Relaxed structures: I4/mmm In(110) on Pnma Ni2Ge(100)

5 cells of In(110) on 2 of Ni2Ge(100), with [3-3-1] along [001]; the film is strained by +1.6% and −3.2% in the plane and +2.1% along its normal. The learned potential PET-MAD placed the film on the substrate, for up to three pairs of terminations. DFT then relaxed up to 6 Å on each side of the interface, with the rest of the substrate held and the rest of the film rigid, and the same atoms of each slab alone.

The strained slab of I4/mmm In(110) alone (In25), relaxed in r2SCAN+rVV10:
25
Lattice="0 7.1651 0 -7.5734 0 0 0 0 23.04" pbc="T T F"
In -2.225 0.882 6.521
In -5.26 2.318 6.522
In -0.718 3.751 6.519
In -3.742 5.182 6.515
In -6.769 6.615 6.518
In -4.496 0.169 8.99
In -7.526 1.604 8.991
In -2.983 3.037 8.993
In -6.011 4.471 8.992
In -1.466 5.902 8.994
In -2.192 0.917 11.524
In -5.221 2.35 11.524
In -0.677 3.783 11.524
In -3.707 5.216 11.524
In -6.736 6.649 11.524
In -4.466 0.194 13.874
In -7.496 1.627 13.874
In -2.951 3.06 13.874
In -5.981 4.493 13.874
In -1.437 5.926 13.874
In -2.194 0.913 16.247
In -5.223 2.346 16.247
In -0.679 3.779 16.247
In -3.709 5.212 16.247
In -6.738 6.645 16.247
